Relaxed structures: In0.25Ga0.75Sb/Al0.75Ga0.25Sb on GaSb(001)

Each layer is strained to the substrate's lattice, and an alloy is one quasirandom cell.

A superlattice of the two layers (Al19Ga22In7Sb48), relaxed in r2SCAN:
96
Lattice="8.6394 0 0 0 8.6394 0 0 0 37.528" pbc="T T T"
Ga 4.375 0.004 0.782
In 8.595 0.004 0.768
Ga 4.36 4.317 0.783
Ga 8.591 4.317 0.769
Sb 2.151 4.32 2.215
Sb 2.253 0.001 2.296
Sb 6.478 4.309 2.391
Sb 6.4 0.012 2.474
Ga 6.46 6.46 3.949
In 2.165 2.183 3.979
Ga 6.457 2.181 3.997
In 2.166 6.457 3.979
Sb 4.396 2.171 5.633
Sb 8.549 2.159 5.612
Sb 4.421 6.466 5.597
Sb 8.527 6.478 5.577
Ga 4.366 4.335 7.126
Ga 8.584 4.334 7.125
Ga 4.369 8.622 7.128
Ga 8.585 8.623 7.127
Sb 2.168 4.397 8.575
Sb 2.158 8.55 8.594
Sb 6.476 0.001 8.727
Sb 6.462 4.319 8.705
In 2.177 2.165 10.234
Ga 6.456 2.175 10.236
Ga 2.181 6.46 10.215
Ga 6.463 6.465 10.229
Sb 8.63 6.401 11.716
Sb 8.533 2.242 11.812
Sb 4.337 6.476 11.796
Sb 4.421 2.152 11.889
Ga 4.372 4.338 13.373
Ga 8.576 4.349 13.366
Ga 4.388 8.61 13.382
In 8.582 8.612 13.397
Sb 2.151 4.324 14.79
Sb 2.262 8.638 14.895
Sb 6.473 4.348 15.003
Sb 6.388 8.615 15.106
In 2.175 2.195 16.565
Ga 6.451 2.189 16.567
In 2.175 6.447 16.571
Ga 6.45 6.452 16.62
Sb 4.404 2.194 18.226
Sb 8.544 2.164 18.178
Sb 4.392 6.448 18.247
Sb 8.556 6.476 18.199
Al 4.353 0.006 19.738
Al 8.604 0.006 19.729
Al 8.608 4.315 19.735
Ga 4.358 4.316 19.785
Sb 2.159 0.004 21.249
Sb 6.479 0.003 21.322
Sb 2.161 4.317 21.261
Sb 6.487 4.319 21.336
Al 2.165 2.158 22.817
Al 2.165 6.483 22.815
Al 6.478 2.158 22.868
Al 6.477 6.484 22.865
Sb 0.015 2.16 24.379
Sb 4.309 2.159 24.396
Sb 0.012 6.481 24.381
Sb 4.311 6.482 24.397
Al 0.006 0.004 25.924
Ga 4.318 0.003 25.933
Al 0.006 4.318 25.923
Ga 4.318 4.318 25.932
Sb 2.168 0.001 27.465
Sb 6.476 0.007 27.465
Sb 2.167 4.322 27.466
Sb 6.476 4.315 27.466
Al 2.164 2.161 29.003
Ga 6.474 2.16 29.007
Al 2.166 6.482 29.007
Al 6.477 6.481 29.011
Sb 4.323 2.156 30.546
Sb 8.637 2.159 30.545
Sb 0.006 6.483 30.553
Sb 4.318 6.486 30.554
Al 0.008 0.003 32.105
Al 4.317 0.002 32.11
Al 0.009 4.319 32.095
Ga 4.318 4.318 32.058
Sb 6.482 0 33.644
Sb 2.194 4.319 33.627
Sb 6.453 4.321 33.594
Sb 2.163 0.003 33.676
Al 2.19 2.181 35.208
Al 6.459 2.182 35.157
Al 2.19 6.46 35.209
Al 6.459 6.46 35.16
Sb 8.619 2.253 36.671
Sb 8.618 6.389 36.677
Sb 4.351 2.161 36.769
Sb 4.353 6.479 36.775
